Relaxed structures: P4/mmm MnPt(001) on Fm-3m CaSe(100)

1 cell of MnPt(001) on 1 of CaSe(100), with [1-10] along [011]; the film is strained by +4.8% and +4.8% in the plane and −5.2% along its normal. The learned potential PET-MAD placed the film on the substrate, for up to three pairs of terminations. DFT then relaxed up to 6 Å on each side of the interface, with the rest of the substrate held and the rest of the film rigid, and the same atoms of each slab alone.

The interface (7 Ca, 8 Mn, 8 Pt and 7 Se atoms), relaxed in r2SCAN+rVV10:
30
Lattice="4.1864 0 0 0 4.1864 0 0 0 46.08" pbc="T T F"
Se 2.094 2.092 6.984
Ca 0.001 4.185 7.096
Ca 2.094 2.093 9.95
Se 4.185 4.186 9.991
Ca 0 0 12.929
Se 2.093 2.093 12.929
Se 0 0 15.889
Ca 2.093 2.093 15.889
Ca 0 0 18.849
Se 2.093 2.093 18.849
Se 4.18 0 21.795
Ca 2.087 2.093 21.814
Ca 0.004 0 24.697
Se 2.085 2.093 24.824
Mn 2.179 0.004 27.473
Mn 0.088 2.097 27.469
Pt 0.086 0.004 29.074
Pt 2.172 2.097 29.149
Mn 2.179 0.004 30.883
Mn 0.079 2.097 30.882
Pt 0.081 0.004 32.598
Pt 2.175 2.097 32.598
Mn 2.175 0.004 34.327
Mn 0.081 2.097 34.327
Pt 0.081 0.004 36.055
Pt 2.175 2.097 36.055
Mn 2.175 0.004 37.784
Mn 0.081 2.097 37.784
Pt 0.081 0.004 39.513
Pt 2.175 2.097 39.513

The strained slab of P4/mmm MnPt(001) alone (8 Mn and 8 Pt atoms), relaxed in r2SCAN+rVV10:
16
Lattice="4.1864 0 0 0 4.1864 0 0 0 25.6" pbc="T T F"
Mn 2.121 0.004 6.762
Mn 0.028 2.097 6.762
Pt 0.028 0.004 8.433
Pt 2.121 2.097 8.433
Mn 2.121 0.004 10.209
Mn 0.028 2.097 10.209
Pt 0.028 0.004 11.936
Pt 2.121 2.098 11.936
Mn 2.121 0.004 13.664
Mn 0.028 2.098 13.664
Pt 0.028 0.004 15.393
Pt 2.121 2.098 15.393
Mn 2.121 0.004 17.122
Mn 0.028 2.098 17.122
Pt 0.028 0.004 18.851
Pt 2.121 2.098 18.851

The interface (7 Ca, 8 Mn, 8 Pt and 7 Se atoms), relaxed in r2SCAN+rVV10:
30
Lattice="4.1864 0 0 0 4.1864 0 0 0 46.08" pbc="T T F"
Se 2.094 2.092 6.89
Ca 0.001 4.185 7.002
Ca 2.094 2.093 9.855
Se 4.185 4.186 9.896
Ca 0 0 12.834
Se 2.093 2.093 12.834
Se 0 0 15.794
Ca 2.093 2.093 15.794
Ca 0 0 18.755
Se 2.093 2.093 18.755
Ca 2.087 2.088 21.699
Se 4.183 4.183 21.689
Ca 0.064 0.044 24.622
Se 2.113 2.102 24.677
Pt 2.749 0.6 27.096
Pt 0.716 2.645 27.076
Mn 0.641 0.539 28.706
Mn 2.826 2.711 28.69
Pt 2.759 0.59 30.48
Pt 0.7 2.654 30.477
Mn 0.683 0.576 32.187
Mn 2.776 2.669 32.187
Pt 2.776 0.576 33.916
Pt 0.683 2.669 33.916
Mn 0.683 0.576 35.645
Mn 2.776 2.669 35.645
Pt 2.776 0.576 37.373
Pt 0.683 2.669 37.373
Mn 0.683 0.576 39.102
Mn 2.776 2.669 39.102

The strained slab of P4/mmm MnPt(001) alone (8 Mn and 8 Pt atoms), relaxed in r2SCAN+rVV10:
16
Lattice="4.1864 0 0 0 4.1864 0 0 0 25.6" pbc="T T F"
Pt 2.346 0.241 6.862
Pt 0.252 2.334 6.862
Mn 0.252 0.241 8.415
Mn 2.346 2.334 8.415
Pt 2.346 0.241 10.23
Pt 0.253 2.334 10.23
Mn 0.253 0.241 11.936
Mn 2.346 2.334 11.936
Pt 2.346 0.241 13.664
Pt 0.253 2.334 13.664
Mn 0.253 0.241 15.393
Mn 2.346 2.334 15.393
Pt 2.346 0.241 17.122
Pt 0.253 2.334 17.122
Mn 0.253 0.241 18.851
Mn 2.346 2.334 18.851
